Relaxed surfaces of In2S6Zr6P3 (C2/m)

Miller indices refer to the conventional cell with roughly a = 6.4 Å, b = 11.1 Å, c = 10.7 Å, beta = 101.5°. A slab's termination, or an adsorbate's site, needn't be the most stable one. Unless it was free, the lattice is the bulk crystal's, which may come from another functional.

A (001) slab (2 In, 3 P, 6 S and 6 Zr atoms), relaxed in r2SCAN:
17
Lattice="6.4061 0 0 3.203 5.5567 0 0 0 25.741" pbc="T T F"
In 6.402 3.696 7.922
S 7.448 1.882 9.86
S 4.278 3.687 9.855
S 7.472 5.534 9.855
Zr 3.173 1.8 11.356
Zr 6.373 3.748 11.426
Zr 3.251 5.55 11.356
P 2.128 0 12.871
P 5.311 1.841 12.871
P 2.148 3.716 12.87
Zr 1.087 1.809 14.315
Zr 4.209 0.007 14.385
Zr 4.286 3.757 14.385
S 6.393 0.023 15.886
S 3.182 1.87 15.886
S 6.418 3.675 15.881
In 7.464 1.86 17.819

A (001) slab (2 In, 3 P, 6 S and 6 Zr atoms), relaxed in r2SCAN with the first 9 atoms held:
17
Lattice="6.4061 0 0 3.203 5.5567 0 0 0 23.3831" pbc="T T F"
P 2.128 0 10.513
P 5.331 1.842 10.513
P 8.534 3.715 10.513
Zr 4.219 0 12.024
Zr 1.081 1.818 11.994
Zr 4.284 3.739 11.994
S 6.395 0 13.522
S 3.2 1.871 13.525
S 6.403 3.686 13.525
S 4.277 0 7.544
S 7.458 1.869 7.543
S 4.255 3.688 7.543
Zr 0.032 0 8.968
Zr 3.178 1.819 8.975
Zr 6.381 3.738 8.975
In 7.456 1.853 15.478
In 4.253 3.703 15.478

A (001) slab with H added as an adsorbate (1 H, 2 In, 3 P, 6 S and 6 Zr atoms), relaxed in RPBE with the first 10 atoms held:
18
Lattice="6.4688 0 0 3.2274 5.6062 0 0 0 25.9447" pbc="T T F"
In 6.456 3.736 6.698
S 5.391 1.892 8.697
S 8.613 3.736 8.692
S 5.387 5.582 8.698
Zr 6.447 0.028 10.21
Zr 3.21 1.84 10.21
Zr 6.5 3.737 10.27
P 4.312 0.024 11.722
P 1.076 1.846 11.722
P 4.308 3.738 11.722
Zr 2.074 3.597 13.262
Zr 2.056 0.17 13.366
Zr 5.579 1.863 13.357
H 7.524 1.843 13.911
S 3.351 1.893 14.836
S 6.423 3.853 14.829
S 3.15 5.472 14.849
In 8.589 3.691 16.84

A (001) slab with H added as an adsorbate (1 H, 2 In, 3 P, 6 S and 6 Zr atoms), relaxed in RPBE with the first 10 atoms held:
18
Lattice="6.4688 0 0 3.2274 5.6062 0 0 0 25.9447" pbc="T T F"
In 6.456 3.736 6.698
S 5.391 1.892 8.697
S 8.613 3.736 8.692
S 5.387 5.582 8.698
Zr 6.447 0.028 10.21
Zr 3.21 1.84 10.21
Zr 6.5 3.737 10.27
P 4.312 0.024 11.722
P 1.076 1.846 11.722
P 4.308 3.738 11.722
Zr 5.361 5.572 13.13
Zr 5.472 1.804 13.193
Zr 8.539 3.772 13.154
S 6.457 3.774 14.754
S 3.251 5.599 14.76
S 3.326 2.087 14.978
H 2.579 0.989 15.33
In 8.443 4.101 16.817

A (001) slab (2 In, 3 P, 6 S and 6 Zr atoms), relaxed in RPBE with the first 10 atoms held:
17
Lattice="6.4688 0 0 3.2274 5.6062 0 0 0 25.9447" pbc="T T F"
In 6.456 3.736 6.698
S 5.391 1.892 8.697
S 8.613 3.736 8.692
S 5.387 5.582 8.698
Zr 6.447 0.028 10.21
Zr 3.21 1.84 10.21
Zr 6.5 3.737 10.27
P 4.312 0.024 11.722
P 1.076 1.846 11.722
P 4.308 3.738 11.722
Zr 2.183 0.041 13.238
Zr 5.415 1.83 13.238
Zr 8.578 3.737 13.175
S 3.232 1.897 14.747
S 6.47 3.74 14.75
S 3.227 5.584 14.747
In 2.168 3.737 16.743
